Relaxed point defects in Ti3AlC2 (P63/mmc)

Each is one defect in a periodic cell, named by the atoms that it adds and removes. Nearby atoms may have rearranged, and its site needn't be the most stable one. Unless it was free, the lattice is the bulk crystal's, which may come from another functional.

Ga in place of one C atom (Al18C35GaTi54), relaxed in r2SCAN:
108
Lattice="-9.2073 0 0 4.6037 -7.9738 0 0 0 18.6314" pbc="T T T"
Ti -4.604 -7.972 0.001
Ti -1.537 -7.972 0.007
Ti 1.537 -7.972 0.007
Ti -6.137 -5.317 0.001
Ti -3.07 -5.317 0.001
Ti 0 -5.316 0.009
Ti -4.604 -2.661 0.007
Ti -1.535 -2.658 0.009
Ti 1.535 -2.658 0.009
C -3.069 -7.088 1.295
C 0 -7.087 1.297
C 3.069 -7.088 1.295
C -4.604 -4.43 1.295
C -1.535 -4.43 1.296
C 1.535 -4.43 1.296
C -6.139 -1.772 1.297
C -3.068 -1.772 1.297
C 0 -1.771 1.296
Ti -4.604 -6.202 2.365
Ti -1.536 -6.202 2.368
Ti 1.536 -6.202 2.368
Ti -6.138 -3.545 2.368
Ti -3.07 -3.545 2.368
Ti 0 -3.544 2.368
Ti -7.673 -0.885 2.368
Ti -4.604 -0.886 2.366
Ti -1.534 -0.885 2.368
Al -4.604 -7.965 4.649
Al -6.131 -5.32 4.649
Al -3.077 -5.32 4.649
Al 0 -5.319 4.642
Al -7.67 -2.656 4.642
Al -1.537 -2.656 4.642
Al -4.604 -2.649 4.644
Al -6.131 -0.004 4.644
Al -3.077 -0.004 4.644
Ti -1.525 -6.216 6.916
Ti 1.525 -6.216 6.916
Ti -6.131 -3.529 6.916
Ti -3.077 -3.529 6.916
Ti 0 -3.544 6.913
Ti -7.656 -0.887 6.916
Ti -4.604 -0.886 6.927
Ti -1.551 -0.887 6.916
Ti -4.604 -6.202 6.953
C -3.065 -7.09 8.006
C 0 -7.091 8.005
C 3.065 -7.09 8.006
C -4.604 -4.425 8.006
C -1.527 -4.425 7.985
C 1.527 -4.425 7.985
C -6.136 -1.77 8.005
C -3.072 -1.77 8.005
C 0 -1.781 7.985
Ti -2.972 -5.26 9.239
Ti 2.972 -5.26 9.239
Ti 0 -0.112 9.239
Ti 0 -5.321 9.301
Ti -7.668 -2.655 9.301
Ti -1.539 -2.655 9.301
Ti -4.604 -2.647 9.297
Ti -6.129 -0.005 9.297
Ti -3.079 -0.005 9.297
C -1.514 -6.203 10.593
C 1.514 -6.203 10.593
C -6.147 -3.526 10.593
C -3.06 -3.526 10.593
C 0 -3.544 10.601
C -7.661 -0.903 10.593
C -4.604 -0.886 10.59
C -1.546 -0.903 10.593
Ga -4.604 -6.202 10.778
Ti 0 -7.094 11.677
Ti -1.538 -4.432 11.668
Ti 1.538 -4.432 11.668
Ti -6.132 -1.769 11.677
Ti -3.075 -1.769 11.677
Ti 0 -1.767 11.668
Ti -2.836 -7.223 11.825
Ti 2.836 -7.223 11.825
Ti -4.604 -4.16 11.825
Al -3.04 -5.299 13.99
Al 0 -5.323 13.97
Al 3.04 -5.299 13.99
Al -7.666 -2.654 13.97
Al -1.541 -2.654 13.97
Al -4.604 -2.585 14.04
Al -6.075 -0.036 14.04
Al -3.132 -0.036 14.04
Al 0 -0.034 13.99
Ti -3.068 -7.089 16.26
Ti 0 -7.087 16.287
Ti 3.068 -7.089 16.26
Ti -4.604 -4.428 16.26
Ti -1.531 -4.428 16.278
Ti 1.531 -4.428 16.278
Ti -6.139 -1.772 16.287
Ti -3.069 -1.772 16.287
Ti 0 -1.776 16.278
C -4.604 -6.202 17.335
C -1.538 -6.201 17.347
C 1.538 -6.201 17.347
C -6.137 -3.547 17.347
C -3.07 -3.547 17.347
C -7.675 -0.884 17.347
C -1.532 -0.884 17.347
C 0 -3.544 17.351
C -4.604 -0.886 17.359

Ag in place of one Ti atom (AgAl18C36Ti53), relaxed in r2SCAN:
108
Lattice="-9.2073 0 0 4.6037 -7.9738 0 0 0 18.6314" pbc="T T T"
Ti -4.604 -7.954 0.008
Ti -6.121 -5.326 0.008
Ti -3.086 -5.326 0.008
C -3.02 -7.116 1.265
C 0 -7.092 1.277
C 3.02 -7.116 1.265
C -4.604 -4.373 1.265
C -1.549 -4.438 1.289
C 1.549 -4.438 1.289
C -6.134 -1.77 1.277
C -3.073 -1.77 1.277
C 0 -1.755 1.289
Ti -1.536 -6.215 2.351
Ti 1.536 -6.215 2.351
Ti -6.126 -3.538 2.351
Ti -3.082 -3.538 2.351
Ti 0 -3.544 2.356
Ti -7.662 -0.878 2.351
Ti -4.604 -0.886 2.353
Ti -1.545 -0.878 2.351
Ag -4.604 -6.202 2.718
Al 0 -5.312 4.647
Al -1.531 -2.66 4.647
Al 1.531 -2.66 4.647
Al -2.999 -5.275 4.706
Al 2.999 -5.275 4.706
Al -4.604 -2.631 4.666
Al 0 -0.081 4.706
Al -6.115 -0.013 4.666
Al -3.092 -0.013 4.666
Ti 0 -3.544 6.946
Ti -4.604 -6.202 6.965
Ti -1.532 -6.204 6.953
Ti 1.532 -6.204 6.953
Ti -6.138 -3.541 6.953
Ti -3.069 -3.541 6.953
Ti -7.67 -0.887 6.953
Ti -4.604 -0.886 6.952
Ti -1.538 -0.887 6.953
C -3.068 -7.089 8.029
C 0 -7.088 8.03
C 3.068 -7.089 8.029
C -4.604 -4.428 8.029
C -1.534 -4.43 8.029
C 1.534 -4.43 8.029
C -6.138 -1.772 8.03
C -3.069 -1.772 8.03
C 0 -1.772 8.029
Ti -3.067 -5.315 9.318
Ti 0 -5.315 9.316
Ti 3.067 -5.315 9.318
Ti -4.604 -2.657 9.318
Ti -1.534 -2.659 9.316
Ti 1.534 -2.659 9.316
Ti -6.138 0 9.318
Ti -3.07 0 9.318
Ti 0 -0.002 9.318
C -4.604 -6.202 10.612
C -1.535 -6.201 10.612
C 1.535 -6.201 10.612
C -6.138 -3.544 10.612
C -3.069 -3.544 10.612
C 0 -3.544 10.611
C -7.673 -0.886 10.612
C -4.604 -0.886 10.613
C -1.534 -0.886 10.612
Ti -3.069 -7.088 11.683
Ti 0 -7.088 11.683
Ti 3.069 -7.088 11.683
Ti -4.604 -4.43 11.683
Ti -1.535 -4.43 11.683
Ti 1.535 -4.43 11.683
Ti -6.138 -1.772 11.683
Ti -3.069 -1.772 11.683
Ti 0 -1.772 11.683
Al 4.604 -7.973 13.973
Al -3.07 -5.316 13.973
Al 0 -5.315 13.969
Al 3.07 -5.316 13.973
Al -4.604 -2.659 13.967
Al -1.534 -2.658 13.969
Al 1.534 -2.658 13.969
Al -6.139 0 13.967
Al -3.068 0 13.967
Ti 0 -7.082 16.239
Ti -6.143 -1.775 16.239
Ti -3.064 -1.775 16.239
Ti -3.072 -7.086 16.251
Ti 3.072 -7.086 16.251
Ti -4.604 -4.434 16.251
Ti -1.535 -4.43 16.255
Ti 1.535 -4.43 16.255
Ti 0 -1.771 16.255
C -1.535 -6.201 17.324
C 1.535 -6.201 17.324
C -6.138 -3.545 17.324
C -3.069 -3.545 17.324
C 0 -3.544 17.335
C -7.674 -0.886 17.324
C -4.604 -0.886 17.329
C -1.534 -0.886 17.324
C -4.604 -6.202 17.36
Ti 0 -5.314 18.614
Ti -1.533 -2.659 18.614
Ti 1.533 -2.659 18.614
Ti -4.604 -2.649 18.605
Ti -6.131 -0.004 18.605
Ti -3.077 -0.004 18.605

Ag in place of one Al atom (AgAl17C36Ti54), relaxed in r2SCAN:
108
Lattice="-9.2073 0 0 4.6037 -7.9738 0 0 0 18.6314" pbc="T T T"
Ti -4.602 -2.656 -0.001
C -3.066 -7.086 1.286
C 0.002 -7.087 1.289
C 3.07 -7.085 1.286
C -4.602 -4.428 1.29
C -1.533 -4.428 1.289
C 1.537 -4.428 1.289
C -6.136 -1.77 1.29
C -3.067 -1.77 1.29
C 0.002 -1.772 1.286
Ti -4.602 -6.196 2.346
Ti -7.667 -0.886 2.346
Ti -1.535 -0.886 2.347
Ti -1.531 -6.2 2.359
Ti 1.535 -6.199 2.359
Ti -6.139 -3.544 2.367
Ti -3.065 -3.544 2.367
Ti 0.002 -3.544 2.359
Ti -4.602 -0.882 2.367
Ag -4.601 -7.972 4.659
Al -1.554 -7.963 4.659
Al 1.558 -7.963 4.659
Al -3.069 -5.339 4.659
Al 0.003 -5.314 4.659
Al 3.075 -5.34 4.659
Al -4.602 -2.657 4.659
Al -1.514 -2.643 4.659
Al 1.516 -2.641 4.659
Ti -4.601 -6.196 6.971
Ti -1.531 -6.2 6.958
Ti 1.536 -6.2 6.958
Ti -6.138 -3.544 6.951
Ti -3.064 -3.544 6.951
Ti 0.003 -3.544 6.958
Ti -7.666 -0.887 6.971
Ti -4.601 -0.882 6.951
Ti -1.535 -0.887 6.97
C -3.065 -7.086 8.031
C 0.003 -7.087 8.029
C 3.071 -7.086 8.031
C -4.601 -4.429 8.028
C -1.532 -4.428 8.029
C 1.538 -4.428 8.028
C -6.135 -1.771 8.028
C -3.066 -1.771 8.027
C 0.003 -1.772 8.031
Ti -4.601 -7.973 9.326
Ti -1.529 -7.972 9.324
Ti 1.535 -7.972 9.324
Ti -6.137 -5.313 9.324
Ti -3.065 -5.313 9.324
Ti 0.003 -5.315 9.323
Ti -7.669 -2.66 9.324
Ti -4.601 -2.657 9.319
Ti -1.533 -2.659 9.324
C -4.601 -6.2 10.616
C -1.532 -6.201 10.615
C 1.537 -6.201 10.615
C -6.135 -3.543 10.615
C -3.066 -3.543 10.615
C 0.003 -3.543 10.615
C -7.67 -0.885 10.616
C -4.601 -0.885 10.615
C -1.532 -0.885 10.616
Ti -3.066 -7.087 11.688
Ti 0.003 -7.086 11.689
Ti 3.071 -7.087 11.688
Ti -4.601 -4.428 11.688
Ti -1.532 -4.429 11.689
Ti 1.537 -4.429 11.688
Ti -6.135 -1.771 11.688
Ti -3.067 -1.771 11.688
Ti 0.003 -1.771 11.688
Al -4.601 -7.972 13.974
Al -6.135 -5.313 13.974
Al -3.068 -5.313 13.974
Al 0.002 -5.315 13.974
Al -7.668 -2.657 13.974
Al -4.601 -2.657 13.974
Al -1.534 -2.657 13.974
Al -6.135 0 13.974
Al -3.068 0 13.974
Ti -3.067 -7.086 16.26
Ti 0.002 -7.086 16.26
Ti 3.07 -7.086 16.26
Ti -4.602 -4.428 16.261
Ti -1.532 -4.429 16.26
Ti 1.536 -4.429 16.26
Ti -6.136 -1.771 16.261
Ti -3.068 -1.771 16.261
Ti 0.002 -1.771 16.26
C -4.602 -6.2 17.333
C -1.533 -6.2 17.333
C 1.536 -6.2 17.333
C -6.136 -3.542 17.334
C -3.067 -3.542 17.334
C 0.002 -3.542 17.334
C -7.67 -0.885 17.333
C -4.602 -0.885 17.334
C -1.533 -0.885 17.333
Ti -4.602 -7.972 18.622
Ti -1.53 -7.972 18.624
Ti 1.534 -7.972 18.624
Ti -6.138 -5.312 18.624
Ti -3.065 -5.312 18.624
Ti 0.002 -5.314 18.626
Ti -7.67 -2.659 18.624
Ti -1.534 -2.659 18.624

Ag in place of one C atom (AgAl18C35Ti54), relaxed in r2SCAN:
108
Lattice="-9.2073 0 0 4.6037 -7.9738 0 0 0 18.6314" pbc="T T T"
Ti -1.54 -7.971 0.008
Ti 1.54 -7.971 0.008
Ti 4.604 -7.972 -0.002
Ti -3.07 -5.317 -0.002
Ti 0 -5.316 0.005
Ti 3.07 -5.317 -0.002
Ti -4.604 -2.664 0.008
Ti -1.534 -2.658 0.005
Ti 1.534 -2.658 0.005
C -3.069 -7.088 1.292
C 0 -7.086 1.296
C 3.069 -7.088 1.292
C -4.604 -4.43 1.292
C -1.535 -4.43 1.292
C 1.535 -4.43 1.292
C -6.139 -1.773 1.296
C -3.068 -1.773 1.296
C 0 -1.772 1.292
Ti -4.604 -6.202 2.362
Ti -1.536 -6.201 2.364
Ti 1.536 -6.201 2.364
Ti -6.138 -3.546 2.364
Ti -3.069 -3.546 2.364
Ti 0 -3.544 2.362
Ti -7.674 -0.885 2.364
Ti -4.604 -0.886 2.365
Ti -1.533 -0.885 2.364
Al -4.604 -7.963 4.644
Al -6.129 -5.321 4.644
Al -3.078 -5.321 4.644
Al 0 -5.317 4.641
Al -7.671 -2.657 4.641
Al -4.604 -2.657 4.639
Al -1.536 -2.657 4.641
Al -6.137 0 4.639
Al -3.07 0 4.639
Ti -4.604 -6.202 6.94
Ti -1.527 -6.216 6.909
Ti 1.527 -6.216 6.909
Ti -6.13 -3.53 6.909
Ti -3.077 -3.53 6.909
Ti 0 -3.544 6.917
Ti -7.657 -0.886 6.909
Ti -4.604 -0.886 6.91
Ti -1.55 -0.886 6.909
C -3.073 -7.086 8.011
C 0 -7.089 7.992
C 3.073 -7.086 8.011
C -4.604 -4.434 8.011
C -1.538 -4.432 7.989
C 1.538 -4.432 7.989
C -6.137 -1.771 7.992
C -3.07 -1.771 7.992
C 0 -1.768 7.989
Ti -2.991 -5.27 9.234
Ti 2.991 -5.27 9.234
Ti 0 -0.091 9.234
Ti 0 -5.315 9.29
Ti -1.534 -2.658 9.29
Ti 1.534 -2.658 9.29
Ti -4.604 -2.646 9.277
Ti -6.128 -0.006 9.277
Ti -3.08 -0.006 9.277
C -1.527 -6.199 10.572
C 1.527 -6.199 10.572
C -6.144 -3.539 10.572
C -3.063 -3.539 10.572
C 0 -3.544 10.59
C -7.671 -0.893 10.572
C -4.604 -0.886 10.572
C -1.536 -0.893 10.572
Ag -4.604 -6.202 11.218
Ti 0 -7.09 11.658
Ti -1.54 -4.433 11.66
Ti 1.54 -4.433 11.66
Ti -6.136 -1.771 11.658
Ti -3.071 -1.771 11.658
Ti 0 -1.766 11.66
Ti -2.679 -7.313 11.858
Ti 2.679 -7.313 11.858
Ti -4.604 -3.979 11.858
Al -3.05 -5.305 13.974
Al 0 -5.34 13.951
Al 3.05 -5.305 13.974
Al -7.652 -2.646 13.951
Al -1.555 -2.646 13.951
Al 0 -0.022 13.974
Al -4.604 -2.567 14.084
Al -6.059 -0.046 14.084
Al -3.148 -0.046 14.084
Ti -3.071 -7.087 16.253
Ti 0 -7.09 16.295
Ti 3.071 -7.087 16.253
Ti -4.604 -4.432 16.253
Ti -1.532 -4.428 16.271
Ti 1.532 -4.428 16.271
Ti -6.136 -1.771 16.295
Ti -3.071 -1.771 16.295
Ti 0 -1.775 16.271
C -4.604 -6.202 17.333
C -1.54 -6.199 17.345
C 1.54 -6.199 17.345
C -6.138 -3.55 17.345
C -3.069 -3.55 17.345
C 0 -3.544 17.342
C -7.678 -0.883 17.345
C -1.529 -0.883 17.345
C -4.604 -0.886 17.37

Y in place of one Ti atom (Al18C36Ti53Y), relaxed in r2SCAN:
108
Lattice="-9.2073 0 0 4.6037 -7.9738 0 0 0 18.6314" pbc="T T T"
Ti -4.6 -7.961 0.006
Ti -6.125 -5.319 0.006
Ti -3.075 -5.319 0.006
C -3.011 -7.118 1.263
C 0.003 -7.094 1.254
C 3.018 -7.117 1.262
C -4.601 -4.365 1.263
C -1.528 -4.426 1.274
C 1.535 -4.426 1.274
C -6.127 -1.766 1.254
C -3.073 -1.766 1.254
C 0.004 -1.774 1.274
Ti -1.501 -6.208 2.331
Ti 1.507 -6.208 2.331
Ti -6.143 -3.511 2.331
Ti -3.058 -3.511 2.331
Ti -7.646 -0.907 2.331
Ti -1.554 -0.907 2.331
Ti 0.003 -3.542 2.371
Ti -4.6 -0.884 2.356
Y -4.601 -6.2 2.738
Al -1.56 -7.956 4.648
Al 1.565 -7.956 4.647
Al -4.601 -2.689 4.648
Al 0.003 -5.398 4.662
Al -2.696 -5.1 4.734
Al 2.702 -5.1 4.734
Al -7.602 -2.617 4.663
Al -1.604 -2.614 4.662
Al 0.003 -0.426 4.734
Ti -4.603 -6.201 6.918
Ti 0.001 -3.543 6.928
Ti -4.602 -0.885 6.945
Ti -1.523 -6.204 6.984
Ti 1.526 -6.204 6.983
Ti -6.14 -3.533 6.983
Ti -3.065 -3.533 6.984
Ti -7.664 -0.893 6.983
Ti -1.541 -0.893 6.983
C -3.076 -7.083 8.021
C 0.001 -7.094 8.045
C 3.079 -7.082 8.021
C -4.603 -4.439 8.021
C -1.527 -4.425 8.043
C 1.529 -4.425 8.043
C -6.131 -1.768 8.045
C -3.074 -1.768 8.045
C 0.001 -1.779 8.043
Ti -4.602 -7.971 9.322
Ti -6.135 -5.316 9.322
Ti -3.07 -5.317 9.323
Ti 0.001 -5.311 9.328
Ti -4.603 -2.656 9.331
Ti -1.529 -2.659 9.328
Ti 1.532 -2.66 9.328
Ti -6.136 0 9.331
Ti -3.069 0 9.331
C -4.602 -6.201 10.611
C -1.534 -6.201 10.618
C 1.537 -6.201 10.618
C -6.137 -3.544 10.618
C -3.068 -3.544 10.618
C 0.001 -3.543 10.619
C -7.672 -0.885 10.618
C -4.602 -0.885 10.618
C -1.532 -0.885 10.618
Ti -3.069 -7.086 11.687
Ti 0.001 -7.086 11.69
Ti 3.072 -7.086 11.687
Ti -4.602 -4.431 11.687
Ti -1.534 -4.43 11.69
Ti 1.537 -4.43 11.69
Ti -6.137 -1.772 11.69
Ti -3.067 -1.772 11.69
Ti 0.001 -1.77 11.69
Al -4.602 -7.967 13.971
Al -1.536 -7.97 13.966
Al 1.541 -7.97 13.966
Al -6.132 -5.317 13.971
Al -3.071 -5.317 13.971
Al 0.002 -5.312 13.967
Al -4.601 -2.661 13.966
Al -1.53 -2.658 13.967
Al 1.535 -2.658 13.967
Ti 0.003 -7.082 16.239
Ti -6.138 -1.772 16.239
Ti -3.062 -1.772 16.239
Ti -3.07 -7.083 16.254
Ti 3.077 -7.083 16.254
Ti -4.6 -4.433 16.254
Ti -1.534 -4.43 16.251
Ti 1.541 -4.43 16.251
Ti 0.003 -1.767 16.251
C -4.6 -6.2 17.347
C -1.532 -6.198 17.318
C 1.538 -6.198 17.318
C -6.136 -3.543 17.318
C -3.064 -3.543 17.318
C 0.003 -3.542 17.32
C -7.671 -0.885 17.318
C -4.6 -0.884 17.304
C -1.529 -0.885 17.318
Ti 0.003 -5.311 18.606
Ti -7.672 -2.657 18.606
Ti -4.6 -2.65 18.599
Ti -1.529 -2.657 18.606
Ti -6.13 -0.001 18.599
Ti -3.07 -0.001 18.599

Y in place of one Al atom (Al17C36Ti54Y), relaxed in r2SCAN:
108
Lattice="-9.2073 0 0 4.6037 -7.9738 0 0 0 18.6314" pbc="T T T"
Ti 0 -5.316 0
C -4.604 -4.422 1.248
C -6.132 -1.776 1.248
C -3.076 -1.776 1.248
C -3.067 -7.086 1.266
C 0 -7.085 1.283
C 3.067 -7.086 1.266
C -1.532 -4.431 1.283
C 1.532 -4.431 1.283
C 0 -1.775 1.266
Ti -4.604 -6.158 2.31
Ti -6.129 -3.538 2.332
Ti -3.078 -3.538 2.332
Ti -7.635 -0.908 2.31
Ti -4.604 -0.897 2.332
Ti -1.572 -0.908 2.31
Ti -1.546 -6.208 2.371
Ti 1.546 -6.208 2.371
Ti 0 -3.531 2.371
Al 0 -5.316 4.658
Al -6.151 -5.219 4.658
Al -3.056 -5.219 4.658
Al -7.595 -2.717 4.658
Al -4.604 -2.658 4.658
Al -1.612 -2.717 4.658
Al -6.048 -0.037 4.658
Al -3.159 -0.037 4.658
Y 0 0 4.658
Ti -1.546 -6.208 6.945
Ti 1.546 -6.208 6.945
Ti 0 -3.531 6.945
Ti -4.604 -6.158 7.005
Ti -6.129 -3.538 6.984
Ti -3.078 -3.538 6.984
Ti -7.635 -0.908 7.005
Ti -4.604 -0.897 6.984
Ti -1.572 -0.908 7.005
C -3.067 -7.086 8.05
C 0 -7.085 8.032
C 3.067 -7.086 8.05
C -1.532 -4.431 8.032
C 1.532 -4.431 8.032
C 0 -1.775 8.05
C -4.604 -4.422 8.068
C -6.132 -1.776 8.068
C -3.076 -1.776 8.068
Ti -1.53 -7.967 9.338
Ti 1.53 -7.967 9.338
Ti -3.061 -5.315 9.338
Ti 0 -5.316 9.316
Ti 3.061 -5.315 9.338
Ti -1.531 -2.665 9.338
Ti 1.531 -2.665 9.338
Ti 0 0 9.338
Ti -4.604 -2.658 9.357
C -4.604 -6.201 10.626
C -1.532 -6.2 10.624
C 1.532 -6.2 10.624
C -6.141 -3.545 10.631
C -3.067 -3.545 10.631
C 0 -3.547 10.624
C -7.672 -0.886 10.626
C -4.604 -0.883 10.631
C -1.535 -0.886 10.626
Ti -3.07 -7.088 11.696
Ti 0 -7.085 11.696
Ti 3.07 -7.088 11.696
Ti -4.604 -4.432 11.701
Ti -1.532 -4.431 11.696
Ti 1.532 -4.431 11.696
Ti -6.14 -1.771 11.701
Ti -3.067 -1.771 11.701
Ti 0 -1.771 11.696
Al -3.07 -5.319 13.974
Al 0 -5.316 13.974
Al 3.07 -5.319 13.974
Al -4.604 -2.658 13.974
Al -1.532 -2.655 13.974
Al 1.532 -2.655 13.974
Al -6.142 0.001 13.974
Al -3.066 0.001 13.974
Al 0 0 13.974
Ti -4.604 -4.432 16.247
Ti -6.14 -1.771 16.247
Ti -3.067 -1.771 16.247
Ti -3.07 -7.088 16.251
Ti 0 -7.085 16.251
Ti 3.07 -7.088 16.251
Ti -1.532 -4.431 16.251
Ti 1.532 -4.431 16.251
Ti 0 -1.771 16.251
C -4.604 -6.201 17.321
C -1.532 -6.2 17.324
C 1.532 -6.2 17.324
C -6.141 -3.545 17.316
C -3.067 -3.545 17.316
C 0 -3.547 17.324
C -7.672 -0.886 17.321
C -4.604 -0.883 17.316
C -1.535 -0.886 17.321
Ti -1.53 -7.967 18.609
Ti 1.53 -7.967 18.609
Ti -3.061 -5.315 18.609
Ti 3.061 -5.315 18.609
Ti -4.604 -2.658 18.591
Ti -1.531 -2.665 18.609
Ti 1.531 -2.665 18.609
Ti 0 0 18.609

Y in place of one C atom (Al18C35Ti54Y), relaxed in r2SCAN:
108
Lattice="-9.2073 0 0 4.6037 -7.9738 0 0 0 18.6314" pbc="T T T"
Ti 0 -5.33 0.027
Ti -7.66 -2.651 0.027
Ti -1.547 -2.651 0.027
C -3.069 -7.088 1.282
C 0 -7.093 1.291
C 3.069 -7.088 1.282
C -4.604 -4.43 1.282
C -1.538 -4.432 1.301
C 1.538 -4.432 1.301
C -6.134 -1.77 1.291
C -3.073 -1.77 1.291
C 0 -1.768 1.301
Ti -4.604 -6.202 2.351
Ti -1.539 -6.206 2.361
Ti 1.539 -6.206 2.361
Ti -6.133 -3.546 2.361
Ti -3.075 -3.546 2.361
Ti 0 -3.544 2.368
Ti -7.672 -0.88 2.361
Ti -4.604 -0.886 2.358
Ti -1.535 -0.88 2.361
Al -4.604 -7.958 4.633
Al -6.124 -5.324 4.633
Al -3.083 -5.324 4.633
Al 0 -5.324 4.634
Al -7.666 -2.654 4.634
Al -4.604 -2.659 4.628
Al -1.542 -2.654 4.634
Al -6.139 0 4.628
Al -3.068 0 4.628
Ti -4.604 -6.202 6.926
Ti -1.533 -6.212 6.893
Ti 1.533 -6.212 6.893
Ti -6.13 -3.538 6.893
Ti -3.077 -3.538 6.893
Ti 0 -3.544 6.908
Ti -7.663 -0.882 6.893
Ti -4.604 -0.886 6.887
Ti -1.544 -0.882 6.893
C -3.077 -7.083 7.996
C 0 -7.088 7.964
C 3.077 -7.083 7.996
C -4.604 -4.439 7.996
C -1.543 -4.435 7.973
C 1.543 -4.435 7.973
C -6.138 -1.772 7.964
C -3.07 -1.772 7.964
C 0 -1.762 7.973
Ti -3.016 -5.285 9.241
Ti 3.016 -5.285 9.241
Ti -4.604 -2.652 9.245
Ti 0 -0.062 9.241
Ti -6.133 -0.003 9.245
Ti -3.075 -0.003 9.245
Ti 0 -5.317 9.26
Ti -7.672 -2.657 9.26
Ti -1.535 -2.657 9.26
C -1.52 -6.193 10.523
C 1.52 -6.193 10.523
C -6.153 -3.536 10.523
C -3.054 -3.536 10.523
C -7.673 -0.903 10.523
C -4.604 -0.886 10.548
C -1.534 -0.903 10.523
C 0 -3.544 10.557
Ti 0 -7.103 11.636
Ti -1.542 -4.434 11.622
Ti 1.542 -4.434 11.622
Ti -6.125 -1.764 11.636
Ti -3.082 -1.764 11.636
Ti 0 -1.764 11.622
Ti -2.807 -7.239 11.684
Ti 2.807 -7.239 11.684
Ti -4.604 -4.128 11.684
Y -4.604 -6.202 12.737
Al 0 -5.307 13.955
Al -1.527 -2.662 13.955
Al 1.527 -2.662 13.955
Al -4.604 -2.569 13.982
Al -6.061 -0.044 13.982
Al -3.146 -0.044 13.982
Al -2.649 -5.073 14.121
Al 2.649 -5.073 14.121
Al 0 -0.486 14.121
Ti -3.07 -7.087 16.227
Ti 3.07 -7.087 16.227
Ti -4.604 -4.431 16.227
Ti 0 -7.074 16.254
Ti -1.491 -4.405 16.339
Ti 1.491 -4.405 16.339
Ti -6.15 -1.779 16.254
Ti -3.057 -1.779 16.254
Ti 0 -1.822 16.339
C -4.604 -6.202 17.305
C -1.538 -6.206 17.347
C 1.538 -6.206 17.347
C -6.132 -3.545 17.347
C -3.075 -3.545 17.347
C -7.671 -0.881 17.347
C -4.604 -0.886 17.325
C -1.537 -0.881 17.347
C 0 -3.544 17.432
Ti -4.604 -7.968 18.622
Ti -6.133 -5.319 18.622
Ti -3.074 -5.319 18.622
Ti -4.604 -2.659 18.617
Ti -6.139 0 18.617
Ti -3.069 0 18.617

V in place of one Ti atom (Al18C36Ti53V), relaxed in r2SCAN:
108
Lattice="-9.2073 0 0 4.6037 -7.9738 0 0 0 18.6314" pbc="T T T"
Ti -1.541 -7.97 0.014
Ti 1.541 -7.97 0.014
Ti -3.067 -5.315 0.004
Ti 0 -5.314 0.012
Ti 3.067 -5.315 0.004
Ti -4.604 -2.665 0.014
Ti -1.533 -2.659 0.012
Ti 1.533 -2.659 0.012
Ti 0 -0.002 0.004
C -3.098 -7.071 1.311
C 0 -7.084 1.305
C 3.098 -7.071 1.311
C -4.604 -4.463 1.311
C -1.535 -4.43 1.3
C 1.535 -4.43 1.3
C -6.141 -1.774 1.305
C -3.066 -1.774 1.305
C 0 -1.771 1.3
V -4.604 -6.202 2.296
Ti -1.542 -6.198 2.38
Ti 1.542 -6.198 2.38
Ti -6.138 -3.552 2.38
Ti -3.07 -3.552 2.38
Ti 0 -3.544 2.375
Ti -7.679 -0.881 2.38
Ti -4.604 -0.886 2.37
Ti -1.528 -0.881 2.38
Al -4.604 -7.919 4.622
Al -6.091 -5.343 4.622
Al -3.117 -5.343 4.622
Al 0 -5.313 4.651
Al -1.532 -2.659 4.651
Al 1.532 -2.659 4.651
Al -4.604 -2.648 4.659
Al -6.13 -0.005 4.659
Al -3.078 -0.005 4.659
Ti -1.537 -6.203 6.937
Ti 1.537 -6.203 6.937
Ti -6.136 -3.545 6.937
Ti -3.071 -3.545 6.937
Ti 0 -3.544 6.944
Ti -7.673 -0.884 6.937
Ti -4.604 -0.886 6.946
Ti -1.534 -0.884 6.937
Ti -4.604 -6.202 6.952
C -3.068 -7.088 8.018
C 0 -7.086 8.015
C 3.068 -7.088 8.018
C -4.604 -4.429 8.018
C -1.536 -4.431 8.013
C 1.536 -4.431 8.013
C -6.14 -1.773 8.015
C -3.068 -1.773 8.015
C 0 -1.771 8.013
Ti -3.068 -5.315 9.311
Ti 0 -5.316 9.309
Ti 3.068 -5.315 9.311
Ti -4.604 -2.658 9.31
Ti -1.535 -2.658 9.309
Ti 1.535 -2.658 9.309
Ti -6.138 0 9.31
Ti -3.069 0 9.31
Ti 0 -0.001 9.311
C -4.604 -6.202 10.605
C -1.534 -6.202 10.604
C 1.534 -6.202 10.604
C -6.138 -3.544 10.604
C -3.069 -3.544 10.604
C 0 -3.544 10.603
C -7.673 -0.886 10.604
C -4.604 -0.886 10.605
C -1.535 -0.886 10.604
Ti -3.069 -7.088 11.679
Ti 0 -7.088 11.679
Ti 3.069 -7.088 11.679
Ti -4.604 -4.429 11.679
Ti -1.534 -4.43 11.678
Ti 1.534 -4.43 11.678
Ti -6.138 -1.772 11.679
Ti -3.069 -1.772 11.679
Ti 0 -1.772 11.678
Al -3.068 -5.315 13.975
Al 0 -5.316 13.976
Al 3.068 -5.315 13.975
Al -4.604 -2.657 13.977
Al -1.535 -2.658 13.976
Al 1.535 -2.658 13.976
Al -6.137 -0.001 13.977
Al -3.07 -0.001 13.977
Al 0 -0.001 13.975
Ti -3.069 -7.088 16.271
Ti 0 -7.089 16.278
Ti 3.069 -7.088 16.271
Ti -4.604 -4.43 16.271
Ti -1.535 -4.43 16.272
Ti 1.535 -4.43 16.272
Ti -6.137 -1.771 16.278
Ti -3.07 -1.771 16.278
Ti 0 -1.772 16.272
C -4.604 -6.202 17.338
C -1.535 -6.202 17.348
C 1.535 -6.202 17.348
C -6.138 -3.544 17.348
C -3.07 -3.544 17.348
C 0 -3.544 17.346
C -7.672 -0.885 17.348
C -1.535 -0.885 17.348
C -4.604 -0.886 17.355
